Relaxed structures from a DFT study of these cases:
- tetrakis(dimethylamido)hafnium adsorbed on a full inhibitor layer of diethyl sulfide (bound by Et2S → C2H5S* + C2H5*; 2.7 per nm²) on bare W(110)
- the reaction Hf(NMe2)4 → C8H23HfN4* + H* (by C-H scission; Hf(NMe2)4 = tetrakis(dimethylamido)hafnium) at a full inhibitor layer of diethyl sulfide (bound by Et2S → C2H5S* + C2H5*; 2.7 per nm²) on bare W(110)
- the reaction [C2H5S]* + Hf(NMe2)4 → NMe2* + [C2H5S]Hf(NMe2)3 (Hf(NMe2)4 = tetrakis(dimethylamido)hafnium) at a full inhibitor layer of diethyl sulfide (bound by Et2S → C2H5S* + C2H5*; 2.7 per nm²) on bare W(110)
- the reaction Hf(NMe2)4 → Hf(NMe2)3* + NMe2* (Hf(NMe2)4 = tetrakis(dimethylamido)hafnium) at a full inhibitor layer of diethyl sulfide (bound by Et2S → C2H5S* + C2H5*; 2.7 per nm²) on bare W(110)
- tetrakis(dimethylamido)hafnium adsorbed on a full inhibitor layer of diethyl sulfide (bound by Et2S → C2H5S* + C2H5*; 2.7 per nm²), less one molecule per cell, on bare W(110)
- the reaction Hf(NMe2)4 → C8H23HfN4* + H* (by C-H scission; Hf(NMe2)4 = tetrakis(dimethylamido)hafnium) at a full inhibitor layer of diethyl sulfide (bound by Et2S → C2H5S* + C2H5*; 2.7 per nm²), less one molecule per cell, on bare W(110)
- the reaction Hf(NMe2)4 → Hf(NMe2)3* + NMe2* (Hf(NMe2)4 = tetrakis(dimethylamido)hafnium) at a full inhibitor layer of diethyl sulfide (bound by Et2S → C2H5S* + C2H5*; 2.7 per nm²), less one molecule per cell, on bare W(110)
- the reaction [C2H5S]* + Hf(NMe2)4 → NMe2* + [C2H5S]Hf(NMe2)3 (Hf(NMe2)4 = tetrakis(dimethylamido)hafnium) at a full inhibitor layer of diethyl sulfide (bound by Et2S → C2H5S* + C2H5*; 2.7 per nm²), less one molecule per cell, on bare W(110)

They can include metastable forms and reference structures, such as a clean host or a free molecule. Learned potentials proposed many of the starting structures, and made any amorphous part.

A slab (C24H64HfN4S4W84), relaxed in r2SCAN+rVV10 with the first 42 atoms held:
181
Lattice="12.9382 0 0 -5.9863 11.47 0 0 0 32.5" pbc="T T F"
W 3.862 0.273 6
W 11.586 0.819 6
W 6.373 1.365 6
W 1.159 1.912 6
W 8.883 2.458 6
W 3.669 3.004 6
W -1.545 3.55 6
W 6.179 4.096 6
W 0.965 4.643 6
W 8.69 5.189 6
W 3.476 5.735 6
W -1.738 6.281 6
W 5.986 6.827 6
W 0.772 7.374 6
W 8.497 7.92 6
W 3.283 8.466 6
W -1.931 9.012 6
W 5.793 9.558 6
W 0.579 10.104 6
W -4.635 10.651 6
W 3.09 11.197 6
W 0 0 8.235
W 7.724 0.546 8.235
W 2.51 1.092 8.235
W 10.235 1.639 8.235
W 5.021 2.185 8.235
W -0.193 2.731 8.235
W 7.531 3.277 8.235
W 2.317 3.823 8.235
W 10.042 4.37 8.235
W 4.828 4.916 8.235
W -0.386 5.462 8.235
W 7.338 6.008 8.235
W 2.124 6.554 8.235
W -3.09 7.101 8.235
W 4.635 7.647 8.235
W -0.579 8.193 8.235
W 7.145 8.739 8.235
W 1.931 9.285 8.235
W -3.283 9.832 8.235
W 4.441 10.378 8.235
W -0.772 10.924 8.235
W 3.662 3.019 10.448
W 0.981 4.635 10.441
W 8.504 7.915 10.433
W 3.861 0.269 10.487
W 11.576 0.807 10.471
W 6.369 1.361 10.472
W 1.145 1.892 10.462
W 8.885 2.45 10.472
W -1.558 3.534 10.475
W 6.183 4.088 10.461
W 8.691 5.185 10.489
W 3.483 5.747 10.498
W -1.731 6.283 10.453
W 5.996 6.82 10.497
W 0.763 7.375 10.462
W 3.283 8.468 10.49
W -1.935 9.026 10.489
W 5.789 9.55 10.462
W 0.582 10.11 10.494
W -4.643 10.638 10.466
W 3.09 11.207 10.457
W 7.666 0.561 12.628
W 2.434 1.106 12.599
W 4.987 2.205 12.632
W -0.195 2.662 12.61
W 2.281 3.802 12.643
W -0.366 5.445 12.621
W -3.036 7.098 12.618
W -0.508 8.2 12.636
W 7.167 8.693 12.616
W 4.388 10.34 12.619
W 7.542 3.317 12.651
W 10.046 4.319 12.657
W 4.82 4.869 12.698
W 7.368 5.971 12.684
W 2.095 6.514 12.663
W 4.635 7.643 12.678
W 1.878 9.292 12.686
W -3.246 9.826 12.701
W 6.936 11.421 12.656
W 10.239 1.647 12.811
W -0.882 10.935 12.797
S 6.115 1.04 14.431
C 1.52 2.612 14.379
S -1.951 5.846 14.401
S 6.012 9.872 14.397
H 0.407 2.377 14.533
C 6.888 4.644 14.524
S 3.75 6.192 14.491
H 1.946 1.578 14.56
C 0.948 8.294 14.592
H 7.346 3.634 14.735
H -0.162 8.129 14.725
H -2.856 9.292 14.734
C -2.243 10.24 14.751
N 10.28 1.593 14.938
H 5.846 4.499 14.855
H 1.331 7.294 14.854
H 7.761 6.64 14.976
H -1.336 3.201 15.242
H -1.314 9.837 15.166
H 8.851 0.087 15.253
C 7.603 5.642 15.439
H 2.922 3.821 15.544
H 3.483 0.75 15.638
C 1.909 3.421 15.627
H 0.84 10.2 15.643
H -3.965 11.249 15.572
H 1.232 4.27 15.746
H 8.6 5.275 15.687
C 1.356 9.246 15.722
H 2.428 9.458 15.674
C -2.888 11.204 15.744
C 9.48 0.805 15.782
C 10.978 2.473 15.765
H 5.456 7.287 15.814
C 4.401 7.104 16.015
H 3.875 8.059 16.038
H -4.709 9.056 15.956
H 4.552 2.614 16.211
C 6.426 10.207 16.23
C 5.967 0.995 16.333
C -1.566 5.999 16.268
H -0.483 6.154 16.29
H 6.768 11.246 16.251
H 8.776 1.461 16.393
H 10.256 3.106 16.396
H 7.033 5.824 16.358
H -2.112 8.081 16.422
H 10.11 0.209 16.505
H 11.666 1.928 16.49
H 1.871 2.799 16.531
H 5.339 0.142 16.579
H 6.972 0.807 16.707
H -1.79 5.028 16.718
H 1.146 8.811 16.711
C 7.47 9.229 16.724
C 5.4 2.305 16.827
H 6.147 3.099 16.77
H 5.483 10.122 16.773
H -2.73 10.889 16.787
H -3.4 6.972 16.886
C -2.321 7.133 16.923
H 7.019 8.264 16.964
H 4.661 5.298 17.177
C 4.163 6.269 17.256
H 3.097 6.082 17.404
H -4.964 9.605 17.62
H 5.057 2.222 17.863
H 9.044 4.47 18.008
H -2.025 7.232 17.974
H 4.549 6.776 18.147
H 3.479 9.616 18.117
H 2.359 10.983 18.058
Hf 10.185 1.747 18.237
H 0.11 1.254 18.272
H 7.321 4.205 18.297
H 0.78 2.888 18.389
C 8.322 4.072 18.729
C 3.105 10.481 18.685
C 0.131 2.16 18.891
N 8.593 2.677 19.034
N -1.206 2.693 19.098
N 4.177 11.384 19.066
H -0.582 4.689 19.382
H 5.608 9.87 19.415
H 6.609 2.202 19.584
H 8.38 4.695 19.633
H 2.576 10.097 19.569
H 0.601 1.889 19.847
C -1.172 3.909 19.884
C 5.147 10.732 19.92
C 7.632 2.142 19.978
H -2.18 4.291 20.044
H 7.855 1.099 20.204
H 5.939 11.426 20.203
H 4.676 10.361 20.84
H 7.654 2.706 20.922
H -0.715 3.731 20.867

A slab (C16H40S4W84), relaxed in r2SCAN+rVV10 with the first 42 atoms held:
144
Lattice="12.9382 0 0 -5.9863 11.47 0 0 0 25" pbc="T T F"
W 3.862 0.273 6
W 11.586 0.819 6
W 6.373 1.365 6
W 1.159 1.912 6
W 8.883 2.458 6
W 3.669 3.004 6
W -1.545 3.55 6
W 6.179 4.096 6
W 0.965 4.643 6
W 8.69 5.189 6
W 3.476 5.735 6
W -1.738 6.281 6
W 5.986 6.827 6
W 0.772 7.374 6
W 8.497 7.92 6
W 3.283 8.466 6
W -1.931 9.012 6
W 5.793 9.558 6
W 0.579 10.104 6
W -4.635 10.651 6
W 3.09 11.197 6
W 0 0 8.235
W 7.724 0.546 8.235
W 2.51 1.092 8.235
W 10.235 1.639 8.235
W 5.021 2.185 8.235
W -0.193 2.731 8.235
W 7.531 3.277 8.235
W 2.317 3.823 8.235
W 10.042 4.37 8.235
W 4.828 4.916 8.235
W -0.386 5.462 8.235
W 7.338 6.008 8.235
W 2.124 6.554 8.235
W -3.09 7.101 8.235
W 4.635 7.647 8.235
W -0.579 8.193 8.235
W 7.145 8.739 8.235
W 1.931 9.285 8.235
W -3.283 9.832 8.235
W 4.441 10.378 8.235
W -0.772 10.924 8.235
W 6.178 4.077 10.447
W 8.507 7.923 10.432
W 3.086 11.179 10.422
W 3.866 0.271 10.49
W 11.578 0.82 10.475
W 6.365 1.363 10.47
W 1.152 1.905 10.467
W 8.888 2.463 10.499
W 3.659 3.02 10.451
W -1.55 3.556 10.47
W 0.984 4.637 10.456
W 8.69 5.173 10.51
W 3.476 5.745 10.481
W -1.742 6.272 10.463
W 5.994 6.822 10.488
W 0.768 7.375 10.472
W 3.28 8.457 10.497
W -1.94 9.032 10.483
W 5.797 9.552 10.459
W 0.581 10.107 10.489
W -4.642 10.648 10.471
W 7.727 0.554 12.594
W 2.437 1.112 12.612
W 10.267 1.63 12.612
W 5.022 2.244 12.627
W -0.205 2.675 12.646
W -0.385 5.43 12.612
W 7.349 6.024 12.6
W -3.052 7.112 12.627
W -0.531 8.199 12.603
W 7.178 8.714 12.639
W 4.417 10.35 12.612
W 7.569 3.292 12.746
W 2.269 3.8 12.659
W 4.811 4.884 12.65
W 2.101 6.527 12.734
W 4.658 7.646 12.671
W 1.912 9.288 12.695
W -3.227 9.835 12.696
W 6.937 11.429 12.663
W 10.003 4.332 12.805
W -0.85 10.949 12.798
S 6.238 1.079 14.387
C 1.533 2.612 14.416
S -1.883 5.945 14.403
C 1.022 8.094 14.447
S 5.978 9.88 14.419
S 3.917 6.161 14.51
H 1.909 1.553 14.581
H 0.409 2.46 14.605
C 8.433 3.882 14.73
H -0.064 8.07 14.717
H -2.822 9.377 14.714
H 2.361 9.897 14.701
C -2.089 10.242 14.739
H 1.34 7.077 14.773
H 9.537 3.904 14.911
H 7.929 6.001 14.986
H 8.206 2.911 15.191
H -1.234 9.702 15.163
C 1.719 9.163 15.28
H 6.689 4.861 15.545
C 7.766 5.026 15.489
H 3.759 0.789 15.583
H 3.09 3.555 15.608
C 2.011 3.391 15.654
H 1.524 4.368 15.697
H -3.704 11.321 15.689
H 5.77 6.944 15.822
H 1 9.792 15.804
C -2.617 11.255 15.758
H 12.891 0.051 15.943
C 4.702 6.921 16.045
H 2.415 8.719 15.993
H 4.342 7.949 16.111
C 6.442 10.548 16.124
H -4.758 9.283 16.154
C 6.38 0.969 16.263
C -1.858 5.768 16.273
H 7.45 0.833 16.435
H 5.851 0.059 16.548
H -2.466 4.893 16.511
H 8.146 5.166 16.512
H -0.816 5.55 16.511
H 1.784 2.846 16.58
H -3.373 7.273 16.575
H 5.492 10.699 16.641
H 4.781 2.359 16.685
H 6.387 3.086 16.676
H -1.725 7.884 16.701
C 7.362 9.572 16.82
H -2.374 10.968 16.79
C -2.369 7.031 16.929
C 5.826 2.194 16.952
H 4.699 5.059 17.135
H 6.83 8.664 17.106
C 4.361 6.09 17.262
H 3.283 6.069 17.436
H -5.142 10.019 17.718
H 5.885 2.074 18.037
H -2.405 6.911 18.015
H 4.844 6.497 18.154

A slab (C24H64HfN4S4W84), relaxed in r2SCAN+rVV10 with the first 42 atoms held:
181
Lattice="12.9382 0 0 -5.9863 11.47 0 0 0 32.5" pbc="T T F"
W 3.862 0.273 6
W 11.586 0.819 6
W 6.373 1.365 6
W 1.159 1.912 6
W 8.883 2.458 6
W 3.669 3.004 6
W -1.545 3.55 6
W 6.179 4.096 6
W 0.965 4.643 6
W 8.69 5.189 6
W 3.476 5.735 6
W -1.738 6.281 6
W 5.986 6.827 6
W 0.772 7.374 6
W 8.497 7.92 6
W 3.283 8.466 6
W -1.931 9.012 6
W 5.793 9.558 6
W 0.579 10.104 6
W -4.635 10.651 6
W 3.09 11.197 6
W 0 0 8.235
W 7.724 0.546 8.235
W 2.51 1.092 8.235
W 10.235 1.639 8.235
W 5.021 2.185 8.235
W -0.193 2.731 8.235
W 7.531 3.277 8.235
W 2.317 3.823 8.235
W 10.042 4.37 8.235
W 4.828 4.916 8.235
W -0.386 5.462 8.235
W 7.338 6.008 8.235
W 2.124 6.554 8.235
W -3.09 7.101 8.235
W 4.635 7.647 8.235
W -0.579 8.193 8.235
W 7.145 8.739 8.235
W 1.931 9.285 8.235
W -3.283 9.832 8.235
W 4.441 10.378 8.235
W -0.772 10.924 8.235
W -1.734 6.274 10.449
W 0.77 7.368 10.448
W 3.856 0.264 10.46
W 11.574 0.819 10.468
W 6.375 1.371 10.488
W 1.156 1.896 10.462
W 8.875 2.463 10.498
W 3.675 3.008 10.468
W -1.567 3.527 10.478
W 6.187 4.101 10.452
W 0.987 4.633 10.45
W 8.69 5.171 10.484
W 3.474 5.742 10.471
W 6.001 6.834 10.485
W 8.5 7.915 10.46
W 3.272 8.469 10.491
W -1.949 9.018 10.455
W 5.793 9.561 10.483
W 0.59 10.111 10.471
W -4.646 10.623 10.473
W 3.089 11.216 10.501
W -0.525 8.188 12.543
W 2.472 1.108 12.636
W 4.97 2.208 12.589
W -0.187 2.673 12.619
W 4.792 4.898 12.634
W -0.389 5.42 12.62
W 7.322 5.988 12.649
W -3 7.101 12.604
W 4.611 7.649 12.63
W -0.825 10.958 12.647
W -5.945 11.453 12.615
W 7.63 0.572 12.69
W 7.528 3.322 12.724
W 2.268 3.797 12.661
W 10.007 4.319 12.7
W 2.083 6.517 12.731
W 1.914 9.322 12.699
W -3.208 9.827 12.714
W 4.462 10.31 12.652
W 10.257 1.634 12.842
W 7.198 8.653 12.782
C 1.462 2.608 14.392
S -1.948 5.787 14.42
C 0.956 8.101 14.383
S 6.204 10.164 14.445
H 0.345 2.379 14.549
S 3.838 6.224 14.466
H 1.887 1.576 14.605
H -0.142 8.071 14.616
H 2.285 9.905 14.636
H -0.935 10.592 14.637
H 7.128 6.108 14.674
H 1.272 7.087 14.729
C 7.191 7.248 14.66
C -2.014 10.2 14.658
H 4.859 1.754 14.768
S 7.301 2.04 14.839
N 10.225 1.436 14.939
H -1.851 9.167 14.986
H 6.212 7.491 15.068
C 1.61 9.184 15.214
H -1.638 3.202 15.266
H 4.011 10.85 15.301
H -4.21 8.591 15.438
H 2.862 3.816 15.536
H 3.196 0.537 15.622
C 5.615 1.911 15.568
C 1.829 3.474 15.603
H 1.191 4.36 15.625
H 9.083 6.903 15.645
C 10.471 2.634 15.696
H 9.627 3.369 15.676
C 8.274 7.626 15.671
H 0.868 9.836 15.67
C 9.766 0.346 15.755
H 5.21 4.003 15.834
C -2.657 10.943 15.828
H 8.653 0.292 15.871
H 2.28 8.775 15.973
H -3.637 10.52 16.041
H 5.611 0.976 16.133
C 4.121 6.824 16.238
H 4.173 7.913 16.167
H 0.974 0.543 16.255
H 12.24 1.054 16.277
H 7.776 4.798 16.346
C -1.74 5.629 16.304
C 6.529 10.381 16.289
C 5.238 3.089 16.433
H -0.981 4.855 16.43
H 1.712 2.925 16.549
H 5.11 6.445 16.501
H 7.301 9.654 16.521
H -0.339 7.252 16.604
C -0.006 0.313 16.666
H 10.253 0.345 16.748
H 10.783 2.414 16.737
H -2.69 5.265 16.697
H -2.034 7.731 16.746
H 7.878 7.665 16.694
H -2.06 10.856 16.75
H 5.607 10.066 16.783
H 4.251 2.921 16.872
H 2.055 6.628 16.874
C -1.322 6.93 16.954
C 3.057 6.34 17.199
H 5.943 3.224 17.253
H 3.076 5.254 17.294
C 7.729 5.002 17.421
Hf 8.574 2.027 17.468
H 6.707 5.343 17.649
H 8.404 5.835 17.646
H 2.043 10.492 17.591
H 0.279 10.459 17.726
H 0.051 0.412 17.756
H -1.264 6.804 18.04
N 8.091 3.84 18.201
H 3.226 6.769 18.192
C 1.2 10.845 18.189
N 7.17 0.82 18.289
H 5.11 0.949 18.743
H 10.866 3.603 18.668
N 10.022 1.685 18.884
H -0.879 2.307 18.872
C 6.087 1.236 19.16
C 11.059 2.655 19.177
H 1.279 10.38 19.183
H 6.087 2.316 19.299
H 11.191 -0.001 19.422
H 3.45 11.221 19.46
C 8.102 4.162 19.616
C 10.225 0.478 19.654
H 8.798 4.987 19.828
H 7.106 4.487 19.952
H 6.173 0.761 20.148
H 8.399 3.297 20.208
H 11.105 2.864 20.256
H 10.226 0.689 20.734

A slab (C16H41NS3W84), relaxed in r2SCAN+rVV10 with the first 42 atoms held:
145
Lattice="12.9382 0 0 -5.9863 11.47 0 0 0 32.5" pbc="T T F"
W 3.862 0.273 6
W 11.586 0.819 6
W 6.373 1.365 6
W 1.159 1.912 6
W 8.883 2.458 6
W 3.669 3.004 6
W -1.545 3.55 6
W 6.179 4.096 6
W 0.965 4.643 6
W 8.69 5.189 6
W 3.476 5.735 6
W -1.738 6.281 6
W 5.986 6.827 6
W 0.772 7.374 6
W 8.497 7.92 6
W 3.283 8.466 6
W -1.931 9.012 6
W 5.793 9.558 6
W 0.579 10.104 6
W -4.635 10.651 6
W 3.09 11.197 6
W 0 0 8.235
W 7.724 0.546 8.235
W 2.51 1.092 8.235
W 10.235 1.639 8.235
W 5.021 2.185 8.235
W -0.193 2.731 8.235
W 7.531 3.277 8.235
W 2.317 3.823 8.235
W 10.042 4.37 8.235
W 4.828 4.916 8.235
W -0.386 5.462 8.235
W 7.338 6.008 8.235
W 2.124 6.554 8.235
W -3.09 7.101 8.235
W 4.635 7.647 8.235
W -0.579 8.193 8.235
W 7.145 8.739 8.235
W 1.931 9.285 8.235
W -3.283 9.832 8.235
W 4.441 10.378 8.235
W -0.772 10.924 8.235
W 6.194 4.099 10.449
W 3.857 0.264 10.463
W 11.582 0.809 10.46
W 6.358 1.361 10.463
W 1.154 1.895 10.475
W 8.888 2.47 10.475
W 3.68 3.005 10.476
W -1.56 3.524 10.483
W 0.985 4.633 10.456
W 8.695 5.192 10.475
W 3.477 5.74 10.48
W -1.734 6.274 10.461
W 5.999 6.837 10.501
W 0.768 7.366 10.453
W 8.5 7.924 10.462
W 3.269 8.459 10.491
W -1.945 9.018 10.463
W 5.79 9.56 10.482
W 0.585 10.101 10.471
W -4.641 10.622 10.488
W 3.082 11.216 10.472
W 7.668 0.557 12.591
W 2.481 1.118 12.64
W 5.008 2.211 12.61
W -0.21 2.659 12.641
W 7.509 3.316 12.597
W -0.387 5.421 12.635
W -2.996 7.119 12.614
W 4.61 7.643 12.646
W -0.522 8.192 12.569
W 4.425 10.314 12.613
W -5.97 11.462 12.641
W 2.276 3.785 12.668
W 9.994 4.32 12.68
W 4.808 4.874 12.666
W 7.332 6 12.658
W 2.076 6.509 12.734
W 1.911 9.297 12.699
W -3.212 9.84 12.717
W -0.811 10.97 12.667
W 7.206 8.661 12.813
W 10.216 1.66 12.869
C 1.537 2.574 14.411
S -2.011 5.75 14.408
C 0.953 8.139 14.439
S 6.024 10.154 14.411
S 3.819 6.18 14.465
H 1.89 1.513 14.6
H 0.413 2.421 14.579
H 7.959 0.475 14.723
H 7.321 6.147 14.687
C 7.231 7.287 14.692
H -0.145 8.138 14.679
H 2.422 9.818 14.706
C -2.033 10.356 14.654
H -0.896 10.417 14.652
H 1.248 7.12 14.772
N 9.833 1.498 14.85
H -2.166 9.323 15.01
H 6.227 7.41 15.096
C 8.516 1.21 15.349
C 1.656 9.199 15.275
H 7.89 2.113 15.437
H -3.685 7.559 15.449
H 3.843 0.882 15.51
H 11.592 2.388 15.57
C 1.994 3.365 15.647
H 3.08 3.485 15.644
H 1.538 4.357 15.643
H 0.959 9.919 15.702
C -2.465 11.335 15.746
C 8.227 7.747 15.758
C 10.588 2.136 15.909
H 8.147 8.823 15.924
H -3.548 11.34 15.861
H 2.26 8.749 16.068
H 10.088 3.062 16.222
C 4.148 6.729 16.24
H 4.225 7.816 16.189
H 0.129 0.634 16.345
H 8.554 0.722 16.34
C -1.983 5.593 16.272
C 5.816 10.359 16.256
H 4.828 10.816 16.326
H -1.448 4.662 16.46
H 5.127 6.311 16.477
H 1.708 2.854 16.575
H 9.914 5.483 16.578
H -0.255 6.835 16.623
H 8.053 7.242 16.719
H -1.787 7.717 16.677
H 5.773 9.346 16.663
H -2.025 11.067 16.717
H 10.657 1.489 16.797
H 2.087 6.591 16.9
C -1.3 6.773 16.93
C 6.891 11.193 16.915
H -5.113 10.641 17
C 3.083 6.268 17.21
H 3.072 5.183 17.304
H 12.565 0.01 17.923
H -1.326 6.66 18.017
H 3.28 6.693 18.199

A molecule (C8H23HfN3S), relaxed in r2SCAN+rVV10:
36
C8H23HfN3S
S 0.387 -0.265 -2.605
C -1.448 -0.075 -2.604
C -2.159 -1.375 -2.93
H -1.684 0.702 -3.333
H -1.801 0.303 -1.633
H -1.833 -1.759 -3.897
H -1.938 -2.131 -2.176
H -3.241 -1.224 -2.963
Hf 0.41 0.086 -0.19
C -0.919 2.945 -0.462
N -0.258 1.929 0.327
C 0.048 2.4 1.665
H -1.098 2.592 -1.479
H -1.887 3.231 -0.024
H -0.311 3.859 -0.532
H 0.573 1.629 2.239
H -0.865 2.66 2.22
H 0.688 3.294 1.647
C -1.845 -1.155 1.646
N -0.743 -1.3 0.722
C -0.455 -2.69 0.423
H -2.027 -0.1 1.858
H -1.644 -1.666 2.598
H -2.772 -1.585 1.237
H 0.359 -2.772 -0.306
H -0.154 -3.245 1.324
H -1.327 -3.204 -0.005
C 2.887 -1.186 1.322
N 2.288 -0.148 0.516
C 3.213 0.939 0.248
H 3.756 -1.635 0.822
H 3.236 -0.794 2.289
H 2.166 -1.979 1.524
H 3.57 1.408 1.176
H 4.093 0.593 -0.311
H 2.733 1.72 -0.353

A slab (C20H54HfN4S3W84), relaxed in r2SCAN+rVV10 with the first 42 atoms held:
166
Lattice="12.9382 0 0 -5.9863 11.47 0 0 0 30" pbc="T T F"
W 3.862 0.273 6
W 11.586 0.819 6
W 6.373 1.365 6
W 1.159 1.912 6
W 8.883 2.458 6
W 3.669 3.004 6
W -1.545 3.55 6
W 6.179 4.096 6
W 0.965 4.643 6
W 8.69 5.189 6
W 3.476 5.735 6
W -1.738 6.281 6
W 5.986 6.827 6
W 0.772 7.374 6
W 8.497 7.92 6
W 3.283 8.466 6
W -1.931 9.012 6
W 5.793 9.558 6
W 0.579 10.104 6
W -4.635 10.651 6
W 3.09 11.197 6
W 0 0 8.235
W 7.724 0.546 8.235
W 2.51 1.092 8.235
W 10.235 1.639 8.235
W 5.021 2.185 8.235
W -0.193 2.731 8.235
W 7.531 3.277 8.235
W 2.317 3.823 8.235
W 10.042 4.37 8.235
W 4.828 4.916 8.235
W -0.386 5.462 8.235
W 7.338 6.008 8.235
W 2.124 6.554 8.235
W -3.09 7.101 8.235
W 4.635 7.647 8.235
W -0.579 8.193 8.235
W 7.145 8.739 8.235
W 1.931 9.285 8.235
W -3.283 9.832 8.235
W 4.441 10.378 8.235
W -0.772 10.924 8.235
W 3.643 3.002 10.447
W 3.87 0.286 10.48
W 11.585 0.816 10.464
W 6.37 1.367 10.47
W 1.151 1.9 10.481
W 8.865 2.473 10.463
W -1.544 3.545 10.487
W 6.171 4.099 10.474
W 0.972 4.636 10.46
W 8.691 5.187 10.49
W 3.476 5.743 10.464
W -1.738 6.285 10.479
W 5.987 6.835 10.472
W 0.772 7.366 10.483
W 8.483 7.92 10.459
W 3.277 8.466 10.481
W -1.928 9.013 10.467
W 5.798 9.555 10.484
W 0.59 10.102 10.478
W -4.615 10.644 10.453
W 3.105 11.188 10.458
W 0.001 0.003 12.621
W 7.679 0.552 12.606
W 5.002 2.237 12.631
W -0.174 2.741 12.647
W 2.296 3.827 12.606
W 4.778 4.9 12.602
W -0.527 8.223 12.641
W -3.274 9.792 12.606
W 2.506 1.066 12.741
W 10.241 1.666 12.651
W 7.543 3.353 12.721
W 10.009 4.313 12.71
W -0.389 5.405 12.664
W 7.283 5.998 12.651
W 2.125 6.571 12.678
W -3.032 7.119 12.664
W 4.652 7.633 12.671
W 7.156 8.731 12.687
W 1.931 9.3 12.725
W 4.416 10.333 12.653
W -0.802 10.927 12.678
S 11.339 0.36 14.372
S 6.618 1.803 14.364
S -2.045 5.769 14.42
C 6.394 7.444 14.38
C 1.142 8.011 14.42
C -2.54 11.043 14.4
H 2.558 1.675 14.674
H 6.815 6.43 14.665
H 1.536 6.988 14.7
H 5.296 7.326 14.658
H 0.055 7.937 14.701
H 7.424 9.408 14.711
H 2.296 9.929 14.708
H -1.447 10.92 14.692
H -2.985 10.074 14.758
C 2.86 0.715 15.228
H 2.301 4.202 15.277
C 7.01 8.512 15.274
C 1.8 9.081 15.286
H 1.962 0.397 15.759
H 7.862 8.126 15.837
H 3.594 1.127 15.93
H 3.455 6.309 15.929
H 2.617 8.672 15.882
H 6.259 8.951 15.936
H 1.067 9.593 15.915
H -0.18 2.301 15.963
H 8.581 0.528 16.067
C 11.589 0.516 16.221
C 6.687 1.531 16.189
H 5.712 4.931 16.187
H 11.052 2.592 16.274
C 1.984 4.126 16.336
C -2.309 5.676 16.256
H 6.09 0.631 16.353
H 8.705 2.252 16.405
H 1.008 4.635 16.395
H 9.549 5.557 16.376
C 11.897 1.957 16.544
H 7.354 4.361 16.464
H -2.227 7.818 16.497
H 6.429 11.311 16.452
C 8.124 1.352 16.62
H 1.836 3.069 16.568
H -1.802 4.769 16.589
H 10.679 0.154 16.701
H 6.196 2.38 16.668
H -0.691 6.995 16.808
C 6.525 4.925 16.92
C -1.775 6.922 16.93
C 3.159 6.12 16.974
H 6.875 5.963 17.051
N 2.962 4.705 17.219
H 2.242 6.698 17.173
H -0.818 2.088 17.607
H 3.951 6.526 17.62
H 8.185 1.139 17.692
H -1.996 6.903 18
N 6.091 4.346 18.176
H -1.464 11.442 18.186
H 2.11 0.877 18.266
Hf 4.152 3.909 18.641
H 5.799 1.031 18.81
N 3.897 1.897 18.805
H 8.006 3.691 18.789
C 4.753 0.746 18.937
C 2.501 1.568 19.029
H 1.875 2.471 18.992
C 7.166 4.308 19.144
H 7.566 5.312 19.354
H 2.729 6.432 19.818
H 4.645 0.271 19.925
H 2.34 1.105 20.015
H 6.823 3.887 20.094
N 3.711 4.697 20.477
C 3.032 5.944 20.747
H 2.122 5.788 21.348
H 3.669 6.648 21.305
H 4.57 3.064 21.485
C 4.092 4.025 21.702
H 3.221 3.82 22.343
H 4.798 4.624 22.298
